Relaxed structures from a DFT study of Cu at the Σ5 (001) twist grain boundary in fcc Ir

They can include metastable forms and reference structures, such as a clean host or a free molecule. Learned potentials proposed many of the starting structures, and made any amorphous part.

A periodic cell (CuIr139), relaxed in r2SCAN with the first 20 atoms held:
140
Lattice="6.0794 6.0794 0 -6.0794 6.0794 0 -1.2228 -2.4329 27.4378" pbc="T T T"
Ir -0.001 0.001 0.864
Ir -0.001 6.08 0.864
Ir -1.23 2.445 1.172
Ir 1.23 3.635 1.172
Ir -2.444 4.85 1.172
Ir 3.635 4.849 1.172
Ir -3.634 7.31 1.171
Ir 2.445 7.31 1.171
Ir -1.23 8.524 1.172
Ir 1.23 9.714 1.172
Ir -1.815 -0.624 26.271
Ir -0.621 1.839 26.271
Ir -3.026 3.052 26.274
Ir 3.053 3.052 26.274
Ir -5.492 4.243 26.271
Ir 0.587 4.243 26.271
Ir -1.815 5.455 26.271
Ir -0.621 7.919 26.271
Ir -4.259 6.686 26.572
Ir 1.82 6.686 26.572
Ir 0.606 1.811 3.001
Ir -3.039 3.04 3.041
Ir 3.04 3.04 3.041
Ir -0.604 4.269 3.003
Ir -4.267 5.473 3.003
Ir 1.814 5.473 3.003
Ir -1.811 6.686 3.003
Ir 4.27 6.686 3.003
Ir 0.606 7.889 3.002
Ir -0.604 10.347 3.002
Ir 0.001 0 4.942
Ir -1.203 2.434 4.942
Ir 1.206 3.644 4.942
Ir -2.433 4.875 4.942
Ir 3.646 4.875 4.941
Ir 0.002 6.08 4.941
Ir -3.642 7.284 4.941
Ir 2.436 7.285 4.942
Ir -1.203 8.515 4.942
Ir 1.207 9.725 4.942
Ir 0.624 1.821 6.864
Ir -3.038 3.04 6.864
Ir 3.041 3.039 6.865
Ir -0.62 4.258 6.864
Ir -4.257 5.458 6.864
Ir 1.822 5.458 6.865
Ir -1.819 6.701 6.864
Ir 4.26 6.7 6.863
Ir 0.623 7.901 6.863
Ir -0.621 10.338 6.865
Ir 0.002 0 8.782
Ir -1.205 2.429 8.791
Ir 1.206 3.643 8.786
Ir -2.427 4.872 8.791
Ir 3.645 4.875 8.786
Ir 0.002 6.079 8.783
Ir -3.642 7.283 8.786
Ir 2.431 7.286 8.79
Ir -1.202 8.515 8.786
Ir 1.209 9.729 8.79
Ir -1.814 0.604 10.723
Ir 0.609 1.809 10.729
Ir -3.037 3.039 10.687
Ir 3.042 3.039 10.695
Ir -0.602 4.264 10.726
Ir -4.262 5.475 10.723
Ir 1.811 5.472 10.728
Ir -1.807 6.686 10.729
Ir 0.607 7.895 10.726
Ir -0.604 10.35 10.729
Ir -1.229 2.439 12.555
Ir -4.843 3.641 12.556
Ir 1.233 3.639 12.554
Ir -2.439 4.845 12.556
Ir 3.639 4.848 12.554
Ir -3.634 7.308 12.554
Ir 2.446 7.312 12.558
Ir -1.227 8.52 12.555
Ir 0.005 -0.002 12.849
Ir 0.004 6.078 12.852
Ir -3.046 3.04 14.598
Cu 3.035 3.04 14.552
Ir -0.596 1.808 14.896
Ir -5.499 4.272 14.895
Ir 0.582 4.258 14.875
Ir -1.812 5.491 14.894
Ir 4.254 5.492 14.874
Ir -4.266 6.668 14.873
Ir 1.8 6.67 14.892
Ir -0.597 7.9 14.879
Ir -2.434 1.222 16.721
Ir 1.231 2.427 16.712
Ir -1.23 3.651 16.717
Ir 2.422 4.848 16.714
Ir -3.66 4.857 16.721
Ir -2.437 7.31 16.714
Ir 1.221 8.507 16.72
Ir -1.241 9.73 16.709
Ir -0.005 0.002 16.758
Ir -0.004 6.081 16.759
Ir 3.033 3.039 18.644
Ir -1.843 -0.606 18.653
Ir -0.613 1.83 18.656
Ir -3.046 3.039 18.657
Ir -5.477 4.248 18.655
Ir 0.603 4.243 18.653
Ir -1.838 5.472 18.655
Ir -4.249 6.686 18.66
Ir 1.826 6.687 18.662
Ir -0.613 7.914 18.653
Ir -0.004 -0.007 20.587
Ir -2.426 1.227 20.576
Ir -4.872 2.417 20.577
Ir 1.203 2.425 20.576
Ir -1.224 3.661 20.569
Ir -3.658 4.861 20.576
Ir 2.429 4.865 20.576
Ir -0.004 6.071 20.586
Ir -2.433 7.303 20.576
Ir -1.221 9.732 20.568
Ir -1.825 -0.598 22.501
Ir -0.615 1.815 22.502
Ir -3.055 3.043 22.495
Ir 3.025 3.043 22.494
Ir -5.465 4.251 22.501
Ir 0.615 4.253 22.501
Ir -1.828 5.483 22.502
Ir -4.26 6.687 22.506
Ir 1.822 6.687 22.506
Ir -0.615 7.893 22.501
Ir 0.008 0.001 24.446
Ir -2.449 1.215 24.442
Ir -4.864 2.422 24.44
Ir 1.214 2.424 24.438
Ir -1.222 3.646 24.399
Ir -3.652 4.872 24.438
Ir 2.43 4.873 24.437
Ir 0.008 6.08 24.446
Ir -2.451 7.295 24.441
Ir -1.221 9.724 24.398

A periodic cell (CuIr139), relaxed in r2SCAN with the first 20 atoms held:
140
Lattice="6.0794 6.0794 0 -6.0794 6.0794 0 -1.2228 -2.4329 27.4378" pbc="T T T"
Ir -0.001 0.001 0.864
Ir -0.001 6.08 0.864
Ir -1.23 2.445 1.172
Ir 1.23 3.635 1.172
Ir -2.444 4.85 1.172
Ir 3.635 4.849 1.172
Ir -3.634 7.31 1.171
Ir 2.445 7.31 1.171
Ir -1.23 8.524 1.172
Ir 1.23 9.714 1.172
Ir -1.815 -0.624 26.271
Ir -0.621 1.839 26.271
Ir -3.026 3.052 26.274
Ir 3.053 3.052 26.274
Ir -5.492 4.243 26.271
Ir 0.587 4.243 26.271
Ir -1.815 5.455 26.271
Ir -0.621 7.919 26.271
Ir -4.259 6.686 26.572
Ir 1.82 6.686 26.572
Ir 0.605 1.811 3.002
Ir -3.039 3.04 3.039
Ir 3.041 3.04 3.039
Ir -0.605 4.269 3.002
Ir -4.266 5.475 3.003
Ir 1.813 5.473 3.004
Ir -1.81 6.686 3.003
Ir 4.269 6.684 3.003
Ir 0.607 7.889 3.002
Ir -0.603 10.347 3.003
Ir 0.002 0 4.944
Ir -1.204 2.435 4.942
Ir 1.205 3.644 4.941
Ir -2.434 4.877 4.941
Ir 3.647 4.874 4.942
Ir 0.001 6.08 4.942
Ir -3.644 7.286 4.942
Ir 2.437 7.283 4.941
Ir -1.202 8.515 4.941
Ir 1.207 9.725 4.942
Ir 0.622 1.823 6.866
Ir -3.038 3.04 6.863
Ir 3.042 3.04 6.864
Ir -0.627 4.261 6.866
Ir -4.255 5.459 6.866
Ir 1.82 5.452 6.866
Ir -1.817 6.707 6.865
Ir 4.259 6.7 6.865
Ir 0.63 7.898 6.866
Ir -0.619 10.336 6.867
Ir 0.002 0 8.79
Ir -1.2 2.433 8.789
Ir 1.209 3.648 8.786
Ir -2.431 4.872 8.787
Ir 3.648 4.878 8.788
Ir 0.002 6.08 8.777
Ir -3.646 7.281 8.788
Ir 2.434 7.286 8.787
Ir -1.205 8.511 8.786
Ir 1.205 9.726 8.788
Ir -1.803 0.61 10.728
Ir 0.612 1.805 10.729
Ir -3.037 3.04 10.685
Ir 3.042 3.039 10.686
Ir -0.608 4.267 10.722
Ir -4.273 5.47 10.728
Ir 1.816 5.468 10.721
Ir -1.812 6.691 10.721
Ir 0.612 7.894 10.722
Ir -0.608 10.354 10.728
Ir 1.234 3.629 12.546
Ir -2.452 4.847 12.546
Ir 2.457 7.312 12.547
Ir -1.227 8.532 12.546
Ir -1.214 2.452 12.565
Ir -4.859 3.628 12.565
Ir 3.628 4.861 12.564
Ir -3.622 7.298 12.568
Ir 0.005 6.078 12.845
Cu 0.003 0 12.891
Ir -3.046 3.04 14.594
Ir 3.035 3.04 14.593
Ir -0.607 1.809 14.889
Ir -5.486 4.27 14.887
Ir 0.595 4.272 14.886
Ir -1.81 5.481 14.883
Ir 4.266 5.481 14.885
Ir -4.277 6.68 14.884
Ir 1.798 6.68 14.881
Ir -0.609 7.886 14.888
Ir -0.004 0.001 16.748
Ir -2.438 1.226 16.713
Ir 1.226 2.431 16.712
Ir -1.229 3.646 16.712
Ir -3.656 4.852 16.713
Ir 2.427 4.858 16.719
Ir -2.442 7.3 16.718
Ir 1.221 8.512 16.715
Ir -1.236 9.728 16.708
Ir -0.004 6.081 16.756
Ir -1.841 -0.603 18.655
Ir -0.609 1.834 18.654
Ir -3.046 3.039 18.651
Ir 3.033 3.039 18.652
Ir -5.48 4.244 18.654
Ir 0.606 4.248 18.651
Ir -1.838 5.47 18.65
Ir -4.25 6.683 18.662
Ir 1.826 6.689 18.658
Ir -0.616 7.911 18.65
Ir -0.003 -0.008 20.585
Ir -2.431 1.225 20.577
Ir -4.875 2.424 20.579
Ir 1.205 2.423 20.577
Ir -1.221 3.654 20.572
Ir -3.652 4.863 20.577
Ir 2.429 4.864 20.578
Ir -0.003 6.072 20.585
Ir -2.432 7.304 20.578
Ir -1.222 9.734 20.57
Ir -1.826 -0.597 22.501
Ir -0.614 1.814 22.501
Ir -3.055 3.043 22.496
Ir 3.025 3.043 22.496
Ir -5.465 4.252 22.501
Ir 0.615 4.252 22.5
Ir -1.826 5.482 22.501
Ir -4.259 6.687 22.506
Ir 1.82 6.688 22.506
Ir -0.615 7.893 22.5
Ir 0.008 0.001 24.444
Ir -2.449 1.214 24.442
Ir -4.864 2.423 24.438
Ir 1.214 2.423 24.439
Ir -1.222 3.646 24.398
Ir -3.651 4.874 24.439
Ir 2.428 4.872 24.437
Ir 0.008 6.081 24.444
Ir -2.449 7.296 24.441
Ir -1.221 9.726 24.399

A periodic cell (CuIr139), relaxed in r2SCAN with the first 20 atoms held:
140
Lattice="6.0794 6.0794 0 -6.0794 6.0794 0 -1.2228 -2.4329 27.4378" pbc="T T T"
Ir -0.001 0.001 0.864
Ir -0.001 6.08 0.864
Ir -1.23 2.445 1.172
Ir 1.23 3.635 1.172
Ir -2.444 4.85 1.172
Ir 3.635 4.849 1.172
Ir -3.634 7.31 1.171
Ir 2.445 7.31 1.171
Ir -1.23 8.524 1.172
Ir 1.23 9.714 1.172
Ir -1.815 -0.624 26.271
Ir -0.621 1.839 26.271
Ir -3.026 3.052 26.274
Ir 3.053 3.052 26.274
Ir -5.492 4.243 26.271
Ir 0.587 4.243 26.271
Ir -1.815 5.455 26.271
Ir -0.621 7.919 26.271
Ir -4.259 6.686 26.572
Ir 1.82 6.686 26.572
Ir 0.607 1.81 3.003
Ir -3.039 3.04 3.042
Ir 3.041 3.04 3.043
Ir -0.604 4.267 3.004
Ir -4.265 5.474 3.004
Ir 1.814 5.473 3.004
Ir -1.81 6.685 3.004
Ir 4.269 6.686 3.004
Ir 0.607 7.89 3.003
Ir -0.604 10.348 3.003
Ir 0.003 -0.001 4.945
Ir -1.201 2.434 4.943
Ir 1.206 3.645 4.944
Ir -2.432 4.875 4.943
Ir 3.648 4.875 4.943
Ir 0.003 6.081 4.945
Ir -3.642 7.284 4.943
Ir 2.437 7.284 4.944
Ir -1.202 8.514 4.943
Ir 1.207 9.725 4.945
Ir 0.625 1.821 6.867
Ir -3.035 3.039 6.869
Ir 3.043 3.039 6.867
Ir -0.619 4.258 6.867
Ir -4.254 5.457 6.868
Ir 1.826 5.457 6.867
Ir -1.818 6.702 6.867
Ir 4.262 6.701 6.867
Ir 0.627 7.9 6.868
Ir -0.62 10.337 6.867
Ir 0.004 -0.001 8.789
Ir -1.198 2.433 8.792
Ir 1.21 3.645 8.79
Ir -2.429 4.876 8.791
Ir 3.648 4.869 8.794
Ir 0.001 6.081 8.792
Ir -3.642 7.283 8.792
Ir 2.439 7.281 8.794
Ir -1.199 8.513 8.792
Ir 1.21 9.723 8.79
Ir -1.809 0.604 10.726
Ir 0.615 1.805 10.741
Ir -3.031 3.044 10.691
Ir 3.046 3.036 10.694
Ir -0.599 4.267 10.731
Ir -4.267 5.477 10.737
Ir 1.811 5.471 10.732
Ir -1.809 6.685 10.736
Ir 0.613 7.893 10.733
Ir -0.599 10.346 10.729
Ir -1.223 2.438 12.554
Ir -4.837 3.649 12.559
Ir 1.238 3.622 12.565
Ir 3.636 4.847 12.552
Ir -2.445 4.852 12.56
Ir -3.613 7.316 12.577
Ir 2.457 7.314 12.562
Ir -1.227 8.532 12.566
Ir 0.014 6.082 12.843
Ir 0.029 0.01 12.864
Ir -3.045 3.047 14.605
Ir 3.019 3.046 14.623
Ir -0.606 1.799 14.891
Ir -5.502 4.262 14.883
Ir 0.585 4.27 14.895
Ir -1.81 5.499 14.876
Ir 4.277 5.49 14.881
Cu -4.297 6.647 14.867
Ir 1.797 6.677 14.89
Ir -0.612 7.882 14.901
Ir -2.435 1.233 16.715
Ir 1.222 2.432 16.708
Ir -1.238 3.654 16.706
Ir 2.429 4.848 16.714
Ir -3.66 4.853 16.719
Ir -2.453 7.302 16.714
Ir 1.218 8.515 16.715
Ir -1.24 9.73 16.705
Ir 0.006 0.007 16.757
Ir -0.005 6.075 16.763
Ir -1.837 -0.605 18.647
Ir -0.607 1.835 18.649
Ir -3.045 3.037 18.646
Ir 3.03 3.039 18.645
Ir -5.477 4.25 18.648
Ir -4.252 6.687 18.648
Ir -0.617 7.916 18.645
Ir 0.599 4.251 18.658
Ir -1.848 5.477 18.652
Ir 1.832 6.686 18.663
Ir -0.006 -0.005 20.582
Ir -2.436 1.234 20.571
Ir -4.886 2.42 20.571
Ir 1.205 2.425 20.575
Ir -1.223 3.655 20.573
Ir -3.655 4.863 20.575
Ir 2.436 4.868 20.572
Ir -0.001 6.062 20.575
Ir -2.432 7.304 20.574
Ir -1.222 9.736 20.571
Ir -1.827 -0.597 22.501
Ir -0.617 1.815 22.5
Ir -3.057 3.044 22.495
Ir 3.025 3.044 22.492
Ir -5.467 4.251 22.498
Ir 0.615 4.252 22.501
Ir -1.827 5.482 22.498
Ir -4.261 6.688 22.504
Ir 1.819 6.689 22.503
Ir -0.616 7.893 22.499
Ir 0.007 0.002 24.442
Ir -2.45 1.215 24.44
Ir -4.866 2.422 24.438
Ir 1.216 2.424 24.437
Ir -1.222 3.646 24.401
Ir -3.653 4.872 24.436
Ir 2.428 4.874 24.436
Ir 0.007 6.081 24.442
Ir -2.448 7.294 24.44
Ir -1.222 9.726 24.401

A periodic cell (CuIr139), relaxed in r2SCAN with the first 20 atoms held:
140
Lattice="6.0794 6.0794 0 -6.0794 6.0794 0 -1.2228 -2.4329 27.4378" pbc="T T T"
Ir -0.001 0.001 0.864
Ir -0.001 6.08 0.864
Ir -1.23 2.445 1.172
Ir 1.23 3.635 1.172
Ir -2.444 4.85 1.172
Ir 3.635 4.849 1.172
Ir -3.634 7.31 1.171
Ir 2.445 7.31 1.171
Ir -1.23 8.524 1.172
Ir 1.23 9.714 1.172
Ir -1.815 -0.624 26.271
Ir -0.621 1.839 26.271
Ir -3.026 3.052 26.274
Ir 3.053 3.052 26.274
Ir -5.492 4.243 26.271
Ir 0.587 4.243 26.271
Ir -1.815 5.455 26.271
Ir -0.621 7.919 26.271
Ir -4.259 6.686 26.572
Ir 1.82 6.686 26.572
Ir 0.608 1.809 2.997
Ir -3.038 3.04 3.043
Ir 3.042 3.039 3.044
Ir -0.604 4.267 3.003
Ir -4.264 5.472 3.006
Ir 1.814 5.471 3.006
Ir -1.81 6.685 3.004
Ir 4.267 6.687 3.005
Ir 0.607 7.89 2.999
Ir -0.603 10.35 3.003
Ir 0.003 0.001 4.946
Ir -1.202 2.434 4.944
Ir 1.206 3.644 4.945
Ir -2.431 4.875 4.944
Ir 3.648 4.875 4.943
Ir 0.004 6.078 4.944
Ir -3.642 7.284 4.942
Ir 2.437 7.284 4.943
Ir -1.201 8.513 4.944
Ir 1.206 9.725 4.942
Ir 0.627 1.821 6.863
Ir -3.047 3.042 6.874
Ir 3.045 3.037 6.868
Ir -0.622 4.247 6.872
Ir -4.251 5.467 6.87
Ir 1.823 5.456 6.867
Ir -1.808 6.697 6.871
Ir 4.26 6.702 6.868
Ir 0.626 7.901 6.861
Ir -0.618 10.338 6.866
Ir 0.002 -0.002 8.789
Ir -1.198 2.429 8.796
Ir 1.213 3.647 8.793
Ir -2.43 4.879 8.786
Ir 3.651 4.874 8.8
Ir 0.002 6.081 8.789
Ir -3.643 7.287 8.794
Ir 2.438 7.276 8.791
Ir -1.199 8.518 8.793
Ir 1.214 9.723 8.784
Ir -1.812 0.593 10.728
Ir 0.613 1.806 10.734
Ir -3.042 3.039 10.679
Ir 3.05 3.051 10.686
Ir -0.599 4.264 10.725
Ir -4.271 5.478 10.727
Ir 1.814 5.467 10.722
Ir -1.799 6.691 10.728
Ir 0.617 7.887 10.733
Ir -0.601 10.348 10.732
Ir -1.231 2.437 12.541
Ir -4.844 3.632 12.547
Ir -2.442 4.844 12.548
Ir 1.226 3.625 12.557
Cu 3.609 4.826 12.572
Ir -3.622 7.322 12.559
Ir 2.467 7.313 12.566
Ir -1.235 8.523 12.553
Ir 0.008 -0.016 12.819
Ir 0.014 6.079 12.838
Ir -3.042 3.049 14.601
Ir 3.044 3.062 14.584
Ir -0.597 1.807 14.877
Ir -5.506 4.275 14.874
Ir 0.601 4.279 14.882
Ir -1.81 5.49 14.88
Ir 4.27 5.504 14.863
Ir -4.281 6.675 14.884
Ir 1.805 6.674 14.878
Ir -0.611 7.89 14.889
Ir -0.009 0.004 16.75
Ir -2.44 1.225 16.706
Ir 1.221 2.436 16.711
Ir -1.232 3.652 16.706
Ir -3.658 4.851 16.708
Ir 2.428 4.853 16.706
Ir -2.443 7.305 16.714
Ir 1.221 8.516 16.71
Ir -1.241 9.734 16.696
Ir -0.001 6.087 16.753
Ir -1.841 -0.604 18.649
Ir -0.612 1.837 18.649
Ir -3.045 3.038 18.642
Ir 3.032 3.041 18.646
Ir -1.845 5.478 18.647
Ir -0.613 7.917 18.648
Ir -5.479 4.248 18.651
Ir 0.599 4.248 18.651
Ir -4.256 6.685 18.654
Ir 1.829 6.688 18.657
Ir -0.006 -0.006 20.582
Ir -2.432 1.226 20.574
Ir -4.876 2.424 20.575
Ir 1.203 2.424 20.575
Ir -1.224 3.657 20.566
Ir -3.654 4.866 20.575
Ir 2.426 4.865 20.574
Ir -0.005 6.074 20.581
Ir -2.433 7.305 20.574
Ir -1.223 9.735 20.567
Ir -1.827 -0.596 22.499
Ir -0.616 1.815 22.5
Ir -3.055 3.044 22.492
Ir 3.023 3.044 22.493
Ir -5.465 4.252 22.498
Ir 0.614 4.253 22.498
Ir -1.828 5.483 22.498
Ir -4.26 6.689 22.505
Ir 1.819 6.689 22.504
Ir -0.616 7.895 22.499
Ir 0.007 0.001 24.442
Ir -2.451 1.216 24.441
Ir -4.866 2.423 24.438
Ir 1.214 2.423 24.438
Ir -1.222 3.646 24.397
Ir -3.651 4.873 24.437
Ir 2.428 4.874 24.437
Ir 0.007 6.08 24.442
Ir -2.449 7.295 24.44
Ir -1.222 9.726 24.397

A periodic cell (CuIr139), relaxed in r2SCAN with the first 20 atoms held:
140
Lattice="6.0794 6.0794 0 -6.0794 6.0794 0 -1.2228 -2.4329 27.4378" pbc="T T T"
Ir -0.001 0.001 0.864
Ir -0.001 6.08 0.864
Ir -1.23 2.445 1.172
Ir 1.23 3.635 1.172
Ir -2.444 4.85 1.172
Ir 3.635 4.849 1.172
Ir -3.634 7.31 1.171
Ir 2.445 7.31 1.171
Ir -1.23 8.524 1.172
Ir 1.23 9.714 1.172
Ir -1.815 -0.624 26.271
Ir -0.621 1.839 26.271
Ir -3.026 3.052 26.274
Ir 3.053 3.052 26.274
Ir -5.492 4.243 26.271
Ir 0.587 4.243 26.271
Ir -1.815 5.455 26.271
Ir -0.621 7.919 26.271
Ir -4.259 6.686 26.572
Ir 1.82 6.686 26.572
Ir 0.606 1.81 3.002
Ir -3.039 3.04 3.042
Ir 3.04 3.039 3.042
Ir -0.604 4.268 3.004
Ir -4.266 5.473 3.005
Ir 1.813 5.473 3.004
Ir -1.811 6.686 3.004
Ir 4.268 6.686 3.004
Ir 0.607 7.889 3.003
Ir -0.604 10.347 3.003
Ir 0.003 -0.001 4.945
Ir -1.203 2.434 4.943
Ir 1.206 3.644 4.944
Ir -2.434 4.874 4.944
Ir 3.647 4.875 4.944
Ir 0.001 6.078 4.945
Ir -3.643 7.283 4.942
Ir 2.435 7.283 4.943
Ir -1.204 8.513 4.943
Ir 1.205 9.724 4.944
Ir 0.625 1.82 6.866
Ir -3.038 3.037 6.869
Ir 3.04 3.039 6.866
Ir -0.621 4.256 6.867
Ir -4.258 5.455 6.869
Ir 1.822 5.457 6.867
Ir -1.819 6.701 6.866
Ir 4.261 6.7 6.867
Ir 0.623 7.9 6.867
Ir -0.621 10.335 6.867
Ir 0.004 0.002 8.791
Ir -1.201 2.431 8.791
Ir 1.207 3.645 8.791
Ir -2.433 4.872 8.79
Ir 3.648 4.873 8.789
Ir 0.001 6.078 8.788
Ir -3.643 7.281 8.791
Ir 2.435 7.28 8.791
Ir -1.207 8.514 8.794
Ir 1.204 9.722 8.793
Ir -1.812 0.602 10.729
Ir 0.609 1.812 10.736
Ir -3.032 3.033 10.691
Ir 3.04 3.037 10.693
Ir -0.6 4.271 10.736
Ir -4.263 5.47 10.731
Ir 1.808 5.467 10.739
Ir -1.813 6.682 10.728
Ir 0.607 7.89 10.729
Ir -0.605 10.352 10.733
Ir -1.221 2.446 12.558
Ir -4.841 3.632 12.559
Ir 1.24 3.619 12.575
Ir -2.43 4.839 12.559
Ir 3.623 4.844 12.565
Ir -3.621 7.314 12.57
Ir 2.444 7.307 12.556
Ir -1.226 8.526 12.552
Ir 0.011 -0.01 12.843
Ir 0.014 6.056 12.863
Ir -3.037 3.04 14.606
Ir 3.039 3.055 14.624
Ir -0.59 1.804 14.878
Ir -5.492 4.276 14.893
Cu 0.562 4.291 14.867
Ir -1.822 5.496 14.883
Ir 4.264 5.488 14.893
Ir -4.286 6.684 14.896
Ir 1.79 6.681 14.887
Ir -0.598 7.878 14.886
Ir -2.433 1.23 16.709
Ir 1.218 2.445 16.712
Ir -1.235 3.653 16.714
Ir -3.652 4.861 16.718
Ir 2.425 4.856 16.71
Ir -2.438 7.31 16.71
Ir 1.232 8.507 16.713
Ir -1.24 9.723 16.71
Ir -0.012 0.003 16.764
Ir 0 6.071 16.757
Ir -3.048 3.039 18.646
Ir 3.03 3.041 18.645
Ir 0.603 4.247 18.641
Ir -1.836 5.473 18.649
Ir -0.612 7.911 18.646
Ir -1.836 -0.602 18.658
Ir -0.611 1.841 18.651
Ir -5.479 4.243 18.657
Ir -4.249 6.69 18.653
Ir 1.83 6.681 18.655
Ir -0.014 -0.009 20.576
Ir -2.431 1.226 20.581
Ir -4.866 2.428 20.57
Ir 1.203 2.424 20.574
Ir -1.223 3.658 20.569
Ir -3.655 4.876 20.571
Ir 2.428 4.864 20.575
Ir -0.002 6.075 20.581
Ir -2.43 7.305 20.578
Ir -1.219 9.724 20.564
Ir -1.827 -0.597 22.501
Ir -0.615 1.815 22.499
Ir -3.055 3.045 22.494
Ir 3.024 3.043 22.492
Ir -5.465 4.253 22.498
Ir 0.615 4.253 22.5
Ir -1.828 5.483 22.498
Ir -4.26 6.689 22.504
Ir 1.82 6.689 22.505
Ir -0.615 7.894 22.501
Ir 0.007 0.001 24.442
Ir -2.45 1.216 24.444
Ir -4.865 2.425 24.437
Ir 1.212 2.422 24.437
Ir -1.222 3.648 24.397
Ir -3.652 4.874 24.437
Ir 2.429 4.87 24.436
Ir 0.009 6.081 24.442
Ir -2.449 7.296 24.445
Ir -1.22 9.726 24.397

A periodic cell (CuIr139), relaxed in r2SCAN with the first 20 atoms held:
140
Lattice="6.0794 6.0794 0 -6.0794 6.0794 0 -1.2228 -2.4329 27.4378" pbc="T T T"
Ir -0.001 0.001 0.864
Ir -0.001 6.08 0.864
Ir -1.23 2.445 1.172
Ir 1.23 3.635 1.172
Ir -2.444 4.85 1.172
Ir 3.635 4.849 1.172
Ir -3.634 7.31 1.171
Ir 2.445 7.31 1.171
Ir -1.23 8.524 1.172
Ir 1.23 9.714 1.172
Ir -1.815 -0.624 26.271
Ir -0.621 1.839 26.271
Ir -3.026 3.052 26.274
Ir 3.053 3.052 26.274
Ir -5.492 4.243 26.271
Ir 0.587 4.243 26.271
Ir -1.815 5.455 26.271
Ir -0.621 7.919 26.271
Ir -4.259 6.686 26.572
Ir 1.82 6.686 26.572
Ir 0.609 1.81 3.004
Ir -3.039 3.04 3.043
Ir 3.041 3.041 3.043
Ir -0.605 4.266 3.005
Ir -4.264 5.473 3.006
Ir 1.812 5.474 3.005
Ir -1.808 6.686 2.999
Ir 4.27 6.686 3
Ir 0.607 7.892 3.004
Ir -0.603 10.347 3.004
Ir 0.003 0.001 4.943
Ir -1.201 2.435 4.944
Ir 1.208 3.646 4.943
Ir -2.431 4.875 4.944
Ir 3.649 4.876 4.943
Ir 0.002 6.08 4.946
Ir -3.641 7.284 4.944
Ir 2.438 7.284 4.941
Ir -1.202 8.515 4.943
Ir 1.207 9.726 4.945
Ir 0.628 1.821 6.866
Ir -3.038 3.03 6.874
Ir 3.044 3.043 6.868
Ir -0.62 4.258 6.868
Ir -4.244 5.455 6.871
Ir 1.823 5.459 6.867
Ir -1.819 6.703 6.862
Ir 4.261 6.702 6.861
Ir 0.615 7.905 6.87
Ir -0.615 10.347 6.873
Ir 0.002 -0.001 8.789
Ir -1.194 2.435 8.79
Ir 1.209 3.648 8.8
Ir -2.426 4.877 8.796
Ir 3.644 4.878 8.792
Ir 0.005 6.078 8.79
Ir -3.644 7.289 8.793
Ir 2.439 7.289 8.784
Ir -1.205 8.513 8.795
Ir 1.205 9.726 8.785
Ir -1.804 0.613 10.732
Ir 0.616 1.812 10.724
Ir -3.035 3.032 10.68
Ir 3.033 3.046 10.686
Ir -0.59 4.265 10.729
Ir -4.259 5.477 10.724
Ir 1.816 5.473 10.732
Ir -1.802 6.688 10.733
Ir 0.605 7.884 10.729
Ir -0.606 10.358 10.728
Ir -4.84 3.636 12.548
Ir -2.436 4.841 12.541
Ir 2.454 7.309 12.548
Ir -1.229 2.459 12.565
Cu 1.256 3.608 12.573
Ir 3.641 4.838 12.55
Ir -3.618 7.303 12.559
Ir -1.235 8.53 12.557
Ir 0.005 0.006 12.839
Ir 0.021 6.081 12.82
Ir -3.054 3.044 14.601
Ir 3.011 3.051 14.583
Ir -0.602 1.811 14.884
Ir -5.495 4.273 14.882
Ir 0.572 4.275 14.865
Ir -1.811 5.493 14.873
Ir 4.264 5.478 14.885
Ir -4.287 6.686 14.877
Ir 1.797 6.662 14.872
Ir -0.604 7.886 14.891
Ir -2.444 1.222 16.713
Ir 1.226 2.434 16.703
Ir -1.234 3.646 16.701
Ir 2.419 4.846 16.702
Ir -3.659 4.856 16.712
Ir -2.444 7.299 16.714
Ir 1.226 8.508 16.707
Ir -1.234 9.724 16.71
Ir -0.009 0.005 16.753
Ir -0.007 6.077 16.751
Ir -1.845 -0.607 18.649
Ir -3.044 3.04 18.642
Ir 3.031 3.038 18.645
Ir -5.481 4.241 18.647
Ir 0.601 4.244 18.649
Ir -1.843 5.474 18.649
Ir -0.611 7.907 18.648
Ir -0.613 1.834 18.65
Ir -4.253 6.682 18.659
Ir 1.827 6.684 18.659
Ir -0.006 -0.009 20.58
Ir -2.432 1.224 20.575
Ir -4.877 2.422 20.575
Ir 1.203 2.422 20.575
Ir -1.223 3.655 20.568
Ir -3.654 4.863 20.573
Ir 2.427 4.862 20.575
Ir -0.004 6.07 20.583
Ir -2.431 7.303 20.576
Ir -1.223 9.732 20.567
Ir -1.828 -0.599 22.5
Ir -0.616 1.813 22.5
Ir -3.056 3.043 22.492
Ir 3.023 3.041 22.493
Ir -5.466 4.251 22.498
Ir 0.614 4.251 22.499
Ir -1.827 5.481 22.5
Ir -4.26 6.687 22.503
Ir 1.82 6.687 22.504
Ir -0.616 7.892 22.5
Ir 0.007 0.001 24.442
Ir -2.45 1.214 24.44
Ir -4.865 2.423 24.438
Ir 1.214 2.422 24.438
Ir -1.222 3.645 24.398
Ir -3.651 4.872 24.436
Ir 2.428 4.872 24.437
Ir 0.007 6.08 24.442
Ir -2.449 7.295 24.44
Ir -1.221 9.725 24.398
